Relaxed structures: amorphous SiO2/HfO2 with an oxide layer of 50% Mo and 50% V

Each slab has the added oxide between SiO2 below and HfO2 above. Learned potentials melted, quenched and relaxed it. DFT then relaxed only its middle, for up to 12 steps.

A slab (Hf24Mo4O118Si24V4), relaxed in r2SCAN:
174
Lattice="10.5 0 0 0 10.5 0 0 0 30" pbc="T T F"
O 4.976 3.59 5.081
O 7.311 4.863 5.132
O 5.118 6.359 5.141
O 6.064 8.851 5.193
O 5.819 0.955 5.282
O 8.28 0.032 5.413
O 8.697 2.614 5.387
O 0.345 1.408 5.46
O 3.318 1.573 5.559
Si 5.746 4.946 5.597
Si 4.845 2.131 5.833
O 3.46 8.271 5.796
Si 6.719 10.214 5.818
Si 8.514 4.124 5.945
O 9.864 5.05 5.89
Si 5.002 7.804 5.871
Si 9.296 1.217 5.963
Si 1.825 1.175 6.137
O 1.703 10.051 6.143
O 1.164 7.209 6.348
Si 2.095 8.552 6.623
Si 0.31 5.913 6.922
O 5.679 4.941 7.23
O 5.481 2.404 7.343
O 1.847 2.175 7.425
O 7.958 3.794 7.441
O 5.318 7.782 7.471
O 6.62 9.999 7.455
O 9.252 0.925 7.592
O 1.253 4.799 7.654
Si 6.4 3.652 7.914
O 9.771 6.56 7.947
O 2.117 8.838 8.221
Si 1.799 3.466 8.403
Si 5.643 9.071 8.404
O 8.858 8.914 8.621
O 4.357 10.012 8.722
Si 8.981 0.031 8.908
Si 9.272 7.443 9.165
O 0.375 3.105 9.253
Si 2.936 9.632 9.361
O 2.944 3.22 9.539
O 6.419 3.712 9.539
O 2.362 0.59 9.677
O 7.937 6.739 9.699
O 7.689 0.573 9.764
O 10.233 0.483 9.863
O 6.166 8.644 9.856
O 5.58 6.069 10.334
O 10.372 7.452 10.337
Si 10.47 2.034 10.395
Si 2.673 1.908 10.548
Si 6.646 7.271 10.516
O 3.073 8.688 10.659
Si 6.113 4.631 10.856
O 9.07 2.32 11.191
Si 7.877 1.19 11.26
O 1.283 2.089 11.383
O 3.898 1.586 11.522
O 4.98 3.909 11.746
O 6.518 1.803 11.841
O 7.354 4.91 11.907
Si 0.01 7.403 11.949
O 7.064 7.483 12.07
V 2.986 7.844 12.217
Si 5.082 2.388 12.259
O 1.502 6.872 12.295
O 8.276 10.49 12.276
O 10.426 8.95 12.425
O 4.198 6.875 12.466
O 9.402 6.47 12.655
Si 7.805 6.215 12.805
Si 9.501 10.01 13.19
O 0.366 3.822 13.529
O 2.992 9.028 13.503
O 10.374 0.844 13.561
O 4.846 2.313 13.857
Mo 0.348 2.411 14.442
O 7.404 6.127 14.372
O 9.031 9.338 14.579
O 1.929 2.074 15.178
V 2.724 8.715 15.244
V 5.392 2.688 15.481
O 0.978 8.736 15.462
O 5.552 4.423 15.65
O 6.888 1.991 15.665
O 3.332 7.322 15.689
O 9.754 2.632 15.798
V 6.921 5.518 16.004
O 3.353 10.015 16.189
Mo 9.884 9.438 16.275
O 4.286 2.104 16.604
O 8.053 4.494 16.553
O 8.817 0.302 16.757
Hf 2.503 1.124 16.98
O 9.279 8.068 17.012
Hf 8.306 2.231 17.294
O 6.476 6.57 17.262
O 0.796 10.436 17.385
O 1.426 2.971 17.827
O 6.514 3.041 17.997
O 9.417 3.027 18.757
O 2.834 0.851 18.901
O 7.88 1.039 18.98
O 4.773 4.772 19.202
O 2.253 8.412 19.228
O 7.49 8.646 19.188
Mo 0.759 3.524 19.326
O 2.03 5.123 19.262
O 10.17 5.219 19.295
O 5.02 8.65 19.291
O 7.193 5.074 19.436
Hf 6.304 6.998 19.377
O 10.26 8.52 19.383
Hf 1.069 10.146 19.541
O 5.283 1.649 19.592
Mo 6.046 3.499 19.627
Hf 0.973 6.859 19.746
Hf 6.336 10.303 19.7
O 0.439 1.587 19.81
O 2.287 3.154 20.601
Hf 3.558 1.441 20.749
Hf 9.015 1.57 20.655
O 7.47 3.161 20.845
Hf 3.452 5.026 20.775
Hf 8.734 5.066 20.779
Hf 3.606 8.519 20.751
Hf 8.802 8.605 20.787
O 7.659 6.878 20.945
O 4.908 6.71 21.049
O 2.399 10.241 21.097
O 10.071 3.432 21.225
O 2.383 6.782 21.17
O 4.906 10.272 21.246
O 7.639 10.344 21.164
O 10.141 10.277 21.193
O 4.788 3.364 21.256
O 10.133 6.78 21.281
O 3.731 1.548 22.899
O 8.982 1.544 22.898
O 3.733 5.041 22.893
O 8.98 5.046 22.893
O 3.73 8.557 22.891
O 8.979 8.556 22.89
O 1.006 1.546 23.097
O 6.256 1.543 23.087
O 1.003 5.043 23.09
O 6.254 5.039 23.094
O 1.004 8.547 23.087
O 6.253 8.542 23.091
Hf 5.138 3.289 23.384
Hf 10.39 3.293 23.385
Hf 5.143 6.791 23.381
Hf 10.391 6.796 23.377
Hf 5.137 10.293 23.379
Hf 10.387 10.296 23.382
Hf 2.474 1.544 24.485
Hf 7.721 1.54 24.48
Hf 2.476 5.043 24.476
Hf 7.726 5.04 24.479
Hf 2.475 8.548 24.474
Hf 7.726 8.545 24.476
O 3.767 6.797 24.846
O 9.018 6.797 24.846
O 1.325 3.297 24.911
O 3.766 3.295 24.857
O 6.573 3.288 24.909
O 9.013 3.295 24.853
O 1.328 6.796 24.899
O 6.579 6.791 24.905
O 1.322 10.293 24.908
O 3.764 10.296 24.853
O 6.57 10.293 24.905
O 9.013 10.293 24.854

A slab (Hf24Mo4O118Si24V4), relaxed in r2SCAN:
174
Lattice="10.5 0 0 0 10.5 0 0 0 32" pbc="T T F"
O 4.485 0.013 5.481
O 4.401 7.62 5.544
O 4.502 2.638 6.028
O 2.312 8.982 6.121
Si 3.951 9.093 6.08
O 3.802 5.15 6.223
Si 5.057 1.201 6.478
O 6.688 1.162 6.643
Si 4.222 6.594 6.825
O 2.048 3.235 6.856
Si 3.596 3.694 6.872
O 0.42 6.954 7.258
Si 1.615 8.083 7.331
O 8.996 0.065 7.53
O 10.227 4.294 7.481
O 4.698 9.013 7.544
O 5.656 6.439 7.567
O 2.917 7.122 7.739
O 8.428 6.353 7.757
Si 7.608 0.792 7.959
O 4.47 0.941 7.996
Si 0.862 3.185 7.956
Si 9.959 5.845 7.997
O 0.477 1.61 8.139
O 0.916 9.347 8.132
Si 10.395 0.1 8.393
O 4.059 3.789 8.419
Si 6.963 6.134 8.459
O 6.933 4.547 8.75
Si 5.059 10.08 8.692
O 8.03 2.126 8.831
O 6.671 10.283 8.858
O 1.39 3.783 9.383
O 10.178 5.801 9.591
Si 7.155 3.233 9.657
Si 4.179 3.088 9.906
O 6.903 7.012 9.863
O 5.715 2.606 10.002
O 9.987 10.341 9.966
O 4.397 9.766 10.068
O 3.392 1.744 10.392
Si 0.663 4.814 10.41
O 1.967 10.184 10.53
Si 3.408 0.226 10.918
O 7.801 3.587 11.087
O 3.754 4.145 11.079
Si 0.526 9.792 11.083
O 1.658 5.812 11.187
O 10.313 3.905 11.42
O 0.505 8.194 11.377
Si 6.843 7.224 11.484
Si 1.598 7.193 12.036
O 5.577 8.119 11.956
O 3.052 7.856 12.051
O 6.802 5.76 12.178
O 8.145 7.961 12.165
O 3.907 10.297 12.406
O 0.403 0.064 12.478
Si 7.551 4.363 12.485
O 1.694 3.069 12.642
Si 3.176 3.731 12.558
Si 4.258 8.716 12.685
O 4.216 2.616 13.084
V 10.487 3.519 13.164
O 8.949 4.491 13.307
O 6.6 3.546 13.493
O 3.128 4.985 13.603
O 1.224 6.806 13.562
Si 8.268 8.407 13.728
Si 10.098 0.365 13.82
O 9.851 1.995 13.757
O 8.777 9.937 13.803
O 4.296 8.59 14.316
O 6.826 8.316 14.422
O 6.213 1.049 14.489
Mo 5.427 2.52 14.517
O 0.696 4.421 14.518
Si 1.867 5.605 14.451
O 9.155 7.348 14.646
O 0.438 10.453 15.13
O 3.702 1.781 15.399
O 5.13 6.298 15.424
Mo 5.45 7.917 15.641
O 2.224 6.044 15.923
O 5.68 3.424 16.051
Mo 8.823 6.514 16.302
O 8.904 4.704 16.361
O 8.654 1.632 16.455
O 6.596 9.973 16.484
O 1.1 1.823 16.706
O 7.243 7.142 16.754
V 2.891 1.837 16.865
O 9.193 9.526 16.876
V 0.269 10.478 16.926
O 4.566 8.408 17.143
Hf 9.94 3.139 17.268
Mo 7.848 0.228 17.355
O 3.288 3.344 17.493
O 9.953 6.979 17.459
O 1.507 9.599 17.522
O 3.558 0.615 17.855
Hf 2.55 5.624 17.867
O 6.58 1.856 18.008
O 0.907 4.326 17.969
Hf 5.396 3.797 18.087
O 4.476 5.516 18.102
O 10.109 0.796 18.383
Hf 3.454 9.198 18.733
O 2.406 7.465 18.855
O 6.953 4.455 19.034
O 9.383 3.21 19.086
O 7.417 10.367 19.105
V 6.258 1.323 19.635
O 4.79 2.55 19.672
O 10.211 8.86 19.719
O 1.645 2.074 19.943
O 2.35 5.185 19.891
Hf 0.752 3.923 20.119
Hf 0.481 0.149 20.163
O 4.983 0.12 20.22
O 9.881 5.483 20.253
O 4.37 8.09 20.304
O 2.419 10.07 20.312
Hf 8.188 4.215 20.526
O 7.214 2.063 20.74
Hf 9.578 7.398 20.784
O 7.696 6.45 20.864
Hf 2.753 6.855 20.897
Hf 3.366 1.571 20.995
O 9.781 3.182 21.577
O 0.91 7.088 21.724
O 10.123 0.011 21.878
O 4.16 5.762 21.867
Hf 4.914 9.261 21.864
Hf 6.15 6.107 22.03
O 1.598 4.218 22.059
O 6.781 4.244 22.104
O 1.851 1.456 22.442
O 4.228 2.921 22.395
O 4.137 0.401 22.637
O 6.537 8.479 22.569
O 9.34 7.981 22.776
O 3.523 8.22 22.886
Hf 0.441 2.877 23.176
Hf 3.176 4.519 23.387
Hf 5.898 2.74 23.62
Hf 0.175 6.455 23.693
Hf 10.448 9.897 23.713
O 6.668 0.813 23.813
O 6.698 6.413 23.864
O 2.123 6.184 23.958
Hf 3.026 1.093 24.193
O 10.216 4.517 24.239
O 10.175 1.349 24.335
Hf 7.889 8.136 24.274
O 2.274 3.021 24.365
O 7.696 3.224 24.53
O 4.908 4.645 24.467
O 1.741 10.148 24.496
O 0.654 8.059 24.744
Hf 2.746 8.217 24.748
O 8.831 9.815 24.891
O 4.742 1.835 25.017
O 8.952 6.558 24.98
O 3.862 9.949 25.448
Hf 5.782 10.4 25.43
Hf 8.464 1.474 25.451
Hf 5.55 6.358 25.49
O 6.348 8.428 25.6
Hf 8.588 4.601 25.665
O 3.796 7.089 25.992
O 6.934 5.359 26.464
O 7.022 0.781 26.62
O 9.187 2.945 26.57

A slab (Hf24Mo4O118Si24V4), relaxed in r2SCAN:
174
Lattice="10.5 0 0 0 10.5 0 0 0 31" pbc="T T F"
O 0.985 2.749 5.498
O 1.237 5.369 5.625
O 4.037 5.784 5.696
O 2.121 0.061 5.872
O 10.129 0.573 5.873
O 2.299 7.861 5.85
O 9.185 4.072 6.081
Si 1.067 1.28 6.207
Si 0.334 4.105 6.196
O 6.572 4.59 6.184
Si 2.515 6.272 6.173
O 6.233 7.219 6.244
O 8.583 8.67 6.178
O 7.373 2.01 6.26
Si 5.492 5.781 6.51
Si 7.741 3.559 6.712
Si 1.964 9.177 6.747
O 6.373 9.893 6.717
Si 9.562 9.841 6.786
Si 7.108 8.425 6.877
Si 7.122 0.737 7.276
O 0.416 9.106 7.297
O 8.574 0.166 7.803
O 1.441 1.63 7.776
O 0.587 4.054 7.796
O 2.531 6.176 7.791
O 5.068 5.57 8.07
O 2.905 9.26 8.073
O 3.155 3.699 8.341
O 7.752 3.458 8.368
O 7.347 8.009 8.436
O 6.284 1.317 8.532
Si 1.657 3.068 8.513
Si 3.575 5.255 8.625
Si 6.658 2.666 9.38
Si 2.877 9.437 9.65
Si 8.238 8.109 9.817
O 5.308 3.452 9.933
O 9.188 9.433 9.914
O 1.328 9.321 10.031
O 3.446 0.389 10.111
O 1.233 2.843 10.079
O 3.852 5.606 10.159
O 9.253 6.872 10.239
O 3.773 8.34 10.458
O 7.337 2.079 10.733
Si 10.498 9.672 10.846
O 7.148 8.2 10.99
Si 4.598 4.457 11.067
O 0.086 0.717 11.334
O 1.047 6.05 11.433
Si 0.987 2.073 11.505
Si 10.163 6.901 11.619
Si 3.571 0.681 11.711
O 5.007 1.36 11.967
Si 6.626 1.439 12.048
O 3.247 4.351 12.041
O 10.43 8.486 11.974
O 2.424 1.699 12.142
O 5.835 4.713 12.056
Si 3.883 8.337 12.095
Si 2.305 5.662 12.424
Si 6.87 8.864 12.429
O 7.148 10.457 12.363
O 3.267 9.794 12.511
O 0.338 3.002 12.677
O 3.168 7.015 12.667
O 5.36 8.406 12.724
O 9.351 6.292 12.891
O 6.953 2.493 13.232
O 7.826 8.312 13.596
O 1.612 5.255 13.842
Mo 6.33 4.147 13.852
O 6.986 5.881 14.017
Si 8.305 6.829 14.014
V 0.807 3.75 14.254
O 4.774 4.018 14.426
O 9.973 4.142 14.972
O 7.273 3.724 15.443
O 1.829 2.986 15.524
O 8.845 6.815 15.531
O 1.9 9.319 15.829
O 9.6 9.304 15.958
Mo 9.335 7.968 16.946
O 5.539 7.471 17.022
V 6.896 4.126 17.102
O 5.228 4.682 17.193
V 1.868 2.76 17.288
O 2.478 5.898 17.318
O 1.531 1.038 17.485
Mo 1.857 9.711 17.453
O 7.463 5.566 17.727
O 10.437 6.46 17.695
O 3.319 3.054 17.977
O 0.696 3.779 18.047
O 8.007 8.424 17.951
O 3.427 9.166 18.023
O 0.36 8.855 18.12
O 7.238 2.919 18.183
Mo 5.487 6.284 18.195
V 1.351 5.764 18.409
O 4.122 6.796 19.241
O 6.498 6.849 19.724
O 1.642 7.119 19.751
O 5.514 4.517 19.869
O 2.012 4.683 19.878
O 9.087 2.079 20.048
O 9.012 4.54 20.027
O 5.541 9.47 20.019
O 1.947 9.808 19.968
O 9.081 9.846 19.998
O 5.458 1.996 20.084
O 1.983 2.15 20.087
Hf 3.693 8.715 20.148
O 9.145 7.34 20.172
Hf 3.808 3.295 20.284
Hf 7.301 3.306 20.282
Hf 0.21 3.359 20.339
Hf 7.453 8.623 20.273
Hf 0.214 8.672 20.391
Hf 5.532 0.621 21.531
Hf 9.033 0.734 21.536
Hf 2.006 0.754 21.549
Hf 5.57 5.944 21.455
Hf 8.999 5.919 21.541
Hf 2.041 5.994 21.529
O 3.785 4.824 21.689
O 3.742 10.118 21.681
O 7.298 10.091 21.738
O 0.315 4.85 21.753
O 7.218 4.809 21.763
O 3.762 7.406 21.8
O 0.283 10.121 21.842
O 0.269 2.15 21.998
O 3.747 2.133 21.984
O 7.291 2.105 21.954
O 0.422 7.405 22.017
O 7.243 7.396 21.983
O 2.03 0.985 23.642
O 5.538 0.988 23.64
O 9.04 0.988 23.636
O 2.027 6.237 23.644
O 5.537 6.241 23.64
O 9.034 6.241 23.646
O 2.032 3.509 23.842
O 5.535 3.512 23.832
O 9.033 3.515 23.834
O 2.042 8.762 23.839
O 5.542 8.765 23.831
O 9.045 8.762 23.839
Hf 0.281 2.394 24.125
Hf 3.785 2.397 24.128
Hf 7.286 2.397 24.121
Hf 0.291 7.645 24.132
Hf 3.791 7.648 24.126
Hf 7.291 7.648 24.127
Hf 2.033 4.98 25.227
Hf 5.536 4.982 25.221
Hf 9.034 4.981 25.227
Hf 2.042 10.23 25.228
Hf 5.544 10.23 25.222
Hf 9.044 10.233 25.223
O 0.286 1.019 25.597
O 3.788 1.021 25.596
O 7.295 1.021 25.591
O 7.283 3.831 25.65
O 0.285 6.27 25.604
O 3.784 6.272 25.593
O 7.282 6.273 25.599
O 0.279 3.828 25.654
O 3.787 3.832 25.652
O 0.296 9.078 25.66
O 3.797 9.08 25.654
O 7.291 9.081 25.652

A slab (Hf24Mo4O118Si24V4), relaxed in r2SCAN:
174
Lattice="10.5 0 0 0 10.5 0 0 0 31" pbc="T T F"
O 5.09 1.649 5.497
O 2.459 2.173 5.512
O 3.092 10.142 5.479
O 7.808 2.2 5.761
O 2.63 7.328 5.786
Si 3.602 1.123 5.982
O 6.095 4.151 6.023
O 10.441 2.784 6.076
O 9.418 0.23 6.24
Si 6.279 2.517 6.213
O 2.141 4.635 6.17
O 0.182 6.115 6.232
Si 3.26 8.761 6.329
Si 1.507 3.139 6.409
Si 9.194 1.832 6.538
Si 1.749 6.162 6.562
O 4.846 8.746 6.553
O 8.343 5.433 6.669
O 9.32 8.074 6.796
Si 6.777 5.261 7.013
O 6.265 6.781 6.969
O 7.219 9.412 7.091
Si 9.443 6.507 7.168
Si 8.832 9.543 7.192
Si 6.088 8.315 7.459
O 3.617 1.126 7.613
O 6.202 2.205 7.812
O 2.619 8.9 7.807
O 1.699 2.822 8.004
O 8.988 1.961 8.163
O 1.749 6.509 8.169
O 6.53 4.688 8.513
Si 3.077 2.262 8.64
O 4.138 3.494 8.74
O 9.324 9.931 8.691
O 9.465 6.393 8.799
Si 5.746 3.326 8.89
Si 2.61 7.685 8.882
O 5.972 8.357 9.092
O 3.969 6.852 9.195
Si 9.322 0.908 9.29
O 2.714 1.494 9.986
O 1.789 8.345 10.072
O 0.429 4.535 10.185
Si 5.144 7.492 10.193
O 6.04 2.61 10.311
Si 9.89 5.676 10.251
O 9.562 1.254 10.78
O 8.399 5.159 10.797
O 6.201 6.57 10.953
O 10.33 7.006 11.243
O 4.425 8.366 11.33
Si 0.897 8.185 11.41
Si 2.82 1.467 11.592
O 0.142 9.629 11.649
Si 7.15 5.499 11.716
Si 5.507 2.885 11.83
O 3.897 2.631 11.973
O 3.318 0.028 12.058
Si 10.474 0.662 12.091
O 6.05 4.363 12.124
O 1.294 1.58 12.17
Si 3.472 8.975 12.5
O 2.05 8.161 12.569
O 6.226 1.857 12.876
O 7.844 5.881 13.141
O 9.627 0.805 13.456
O 4.122 8.989 13.948
O 6.26 7.5 14.328
O 7.577 10.008 14.541
V 5.874 2.12 14.608
Si 7.386 6.442 14.561
O 4.897 3.353 14.7
O 0.697 6.337 14.667
O 10.166 9.11 14.719
Si 9.119 10.376 14.7
Hf 5.741 9.267 15.021
O 5.099 0.779 15.27
O 8.678 7.05 15.384
O 6.88 5.285 15.622
Mo 10.463 7.488 15.609
O 7.397 2.519 15.673
O 9.267 0.606 16.187
O 1.699 8.276 16.291
O 9.248 4.355 16.544
O 3.086 4.277 16.696
O 5.688 8.601 16.85
V 7.967 1.524 16.972
Mo 7.661 4.485 17.081
O 6.664 0.655 17.467
O 5.917 3.495 17.544
O 10.422 7.166 17.502
O 4.964 5.977 17.66
Mo 4.275 4.332 17.865
V 1.446 8.017 17.955
O 8.298 2.652 18.25
O 7.776 5.702 18.35
Hf 4.957 7.873 18.444
O 1.332 9.572 18.541
O 3.699 2.42 18.623
O 2.896 7.191 18.564
O 4.032 9.643 18.811
Hf 5.01 0.941 18.941
O 3.579 4.726 19.56
O 6.746 9.702 19.571
O 6.077 7.24 20.039
O 6.232 1.786 20.1
O 1.192 1.094 20.225
O 1.057 7.641 20.182
O 8.953 4.392 20.34
O 6.322 4.513 20.35
Hf 2.471 9.822 20.295
Hf 2.56 2.647 20.433
O 1.331 4.428 20.383
O 8.708 8.064 20.364
O 8.743 0.706 20.454
Hf 7.928 2.623 20.535
Hf 7.886 6.118 20.477
O 3.698 0.843 20.63
Hf 2.541 6.219 20.588
V 7.879 9.613 20.759
O 3.609 8.16 21.019
O 4.129 3.222 21.712
Hf 10.474 4.385 21.841
Hf 10.446 7.917 21.85
Hf 10.493 0.87 21.86
Mo 5.462 4.317 21.913
O 4.257 5.867 21.904
O 9.394 6.188 21.949
Hf 5.332 7.696 21.877
O 9.435 2.598 22.009
O 6.742 9.304 22.116
O 1.483 9.666 22.138
O 9.424 9.636 22.178
O 1.49 2.637 22.274
O 6.84 3.058 22.318
O 6.747 6.123 22.284
O 1.454 6.194 22.308
O 0.339 0.911 23.936
O 5.588 0.905 23.948
O 0.334 4.406 23.937
O 5.584 4.4 23.95
O 0.336 7.908 23.938
O 5.585 7.896 23.949
O 2.868 0.905 24.132
O 8.117 0.903 24.142
O 2.864 4.409 24.134
O 8.111 4.401 24.15
O 2.866 7.908 24.134
O 8.114 7.903 24.145
Hf 1.75 2.656 24.415
Hf 7 2.651 24.436
Hf 1.749 6.157 24.418
Hf 6.999 6.152 24.436
Hf 1.751 9.657 24.418
Hf 7.003 9.653 24.432
Hf 4.334 0.904 25.529
Hf 9.592 0.904 25.527
Hf 4.333 4.405 25.53
Hf 9.591 4.402 25.529
Hf 4.333 7.904 25.53
Hf 9.59 7.904 25.528
O 0.387 2.657 25.894
O 3.187 2.656 25.945
O 5.63 2.651 25.909
O 5.63 6.149 25.909
O 0.386 6.155 25.895
O 3.187 6.158 25.95
O 0.385 9.659 25.893
O 5.629 9.653 25.899
O 8.444 2.651 25.962
O 8.445 6.155 25.958
O 3.186 9.655 25.952
O 8.443 9.655 25.958

A slab (Hf24Mo4O118Si24V4), relaxed in r2SCAN:
174
Lattice="10.5 0 0 0 10.5 0 0 0 31" pbc="T T F"
O 4.387 8.602 5.461
O 2.157 7.042 5.601
O 7.006 9.18 5.626
O 1.742 9.541 5.679
O 4.971 0.527 5.871
O 9.665 8.575 5.888
Si 2.89 8.423 6.036
Si 5.517 9.542 6.178
O 5.868 2.868 6.315
O 2.182 4.626 6.34
O 10.315 5.756 6.281
O 10.125 0.453 6.409
O 7.888 6.806 6.385
O 8.047 4.34 6.485
Si 8.16 8.385 6.46
Si 0.329 9.527 6.498
O 3.144 2.26 6.624
Si 1.388 6 6.578
Si 4.702 1.822 6.782
O 0.4 2.81 6.799
Si 8.85 5.644 6.949
Si 1.938 3.24 7.103
Si 7.188 3.207 7.207
Si 9.874 1.693 7.38
O 8.286 2.009 7.363
O 3.113 8.473 7.653
O 5.635 9.435 7.791
O 0.643 9.047 8.036
O 1.496 6.551 8.11
O 8.072 8.752 8.054
O 4.987 1.571 8.375
O 8.966 5.626 8.573
Si 1.843 8.073 8.577
O 1.97 3.516 8.688
O 6.578 3.609 8.677
O 10.328 1.296 8.865
Si 6.776 9.222 8.918
Si 5.497 2.68 9.465
O 7.222 0.015 9.765
Si 2.822 4.185 9.921
O 3.177 5.777 9.938
O 6.153 8.11 9.912
O 4.263 3.524 9.962
O 2.128 8.153 10.15
Si 9.156 5.799 10.172
Si 10.109 1.433 10.43
O 0.232 5.58 10.452
O 6.06 2.017 10.827
O 8.738 7.248 10.834
Si 2.871 6.969 11.006
Si 6.506 0.518 11.145
O 10.005 2.747 11.149
O 9.993 0.053 11.227
O 8.374 4.744 11.153
O 2.034 3.896 11.304
Si 5.559 8.372 11.405
O 5.311 9.989 11.515
O 4.208 7.57 11.651
Si 1.027 5.075 11.784
O 1.947 6.367 12.186
O 7.607 0.461 12.304
Si 8.257 7.523 12.389
O 6.686 7.912 12.452
Si 9.098 10.4 12.611
Si 8.885 4.691 12.719
O 0.001 4.687 12.944
O 9.077 8.826 12.958
O 8.441 6.175 13.274
O 8.31 3.418 13.53
O 9.597 0.936 13.757
Si 8.78 2.163 14.447
O 3.75 8.488 14.711
O 7.396 1.515 15.038
O 4.673 2.262 15.01
O 9.615 2.71 15.723
O 5.511 10.283 15.799
Mo 5.839 1.634 16.013
V 4.035 9.315 16.013
O 10.459 6.353 16.056
O 2.765 0.101 16.173
O 3.277 5.853 16.538
O 0.159 8.971 16.646
O 6.348 3.088 16.983
O 2.808 3.051 17.113
O 7.291 8.701 17.07
V 9.425 3.471 17.302
Mo 0.115 7.434 17.341
V 3.033 1.383 17.351
O 8.192 4.682 17.357
O 4.114 8.212 17.394
O 4.684 1.234 17.791
O 0.404 4.135 17.753
V 3.51 6.574 17.896
O 5.463 5.81 18.099
O 1.764 7.151 18.277
Mo 6.547 4.48 18.43
O 9.04 2.367 18.476
O 9.141 7.297 18.48
O 2.03 1.279 18.694
Mo 7.69 9.071 18.674
O 8.996 10.248 18.779
Hf 1.953 3.574 18.923
O 3.031 5.243 19.215
O 6.387 10.201 19.234
O 5.622 3.337 19.35
O 7.599 4.955 19.88
O 7.484 7.87 20.215
O 0.581 2.662 20.285
O 3.444 2.694 20.324
O 0.275 5.263 20.251
O 3.579 7.714 20.277
O 3.754 0.04 20.425
Hf 5.418 1.213 20.407
Hf 9.264 1.272 20.392
O 0.415 0.093 20.529
O 0.25 7.797 20.477
O 7.361 2.021 20.599
Hf 9.101 6.475 20.567
Hf 1.954 6.617 20.589
Hf 2.099 1.072 20.926
O 8.786 10.163 21.679
Hf 7.255 3.716 21.832
O 2.197 4.946 21.841
Hf 3.873 8.935 21.821
O 5.731 10.228 21.814
Hf 0.298 3.897 21.92
O 5.614 4.824 21.857
Hf 0.224 9.132 21.943
Hf 3.913 3.854 21.979
O 8.942 4.935 22.003
Hf 7.175 8.884 21.991
O 9.282 2.397 22.224
O 5.397 2.319 22.256
O 9.016 7.623 22.35
O 2.094 10.079 22.283
O 1.996 2.428 22.448
O 2.015 7.602 22.375
O 5.522 7.737 22.425
O 0.292 3.535 24.019
O 3.793 3.535 24.02
O 7.295 3.532 24.02
O 0.301 8.786 24.015
O 3.8 8.781 24.015
O 7.294 8.784 24.018
O 0.293 1.009 24.213
O 3.796 1.007 24.206
O 7.291 1.006 24.211
O 0.29 6.258 24.214
O 3.794 6.256 24.216
O 7.298 6.254 24.208
Hf 2.045 2.124 24.499
Hf 5.543 2.126 24.501
Hf 9.042 2.124 24.501
Hf 2.043 7.372 24.498
Hf 5.547 7.372 24.5
Hf 9.043 7.374 24.499
Hf 0.289 4.787 25.604
Hf 3.791 4.786 25.606
Hf 7.294 4.788 25.603
Hf 0.295 10.037 25.599
Hf 3.796 10.037 25.597
Hf 7.293 10.039 25.602
O 2.048 0.682 26.022
O 5.542 0.687 26.029
O 9.042 0.687 26.028
O 2.041 3.491 25.975
O 5.541 3.494 25.976
O 9.041 3.494 25.974
O 2.038 5.933 26.028
O 5.546 5.935 26.027
O 9.04 5.939 26.034
O 2.048 8.741 25.97
O 5.547 8.744 25.972
O 9.048 8.747 25.967
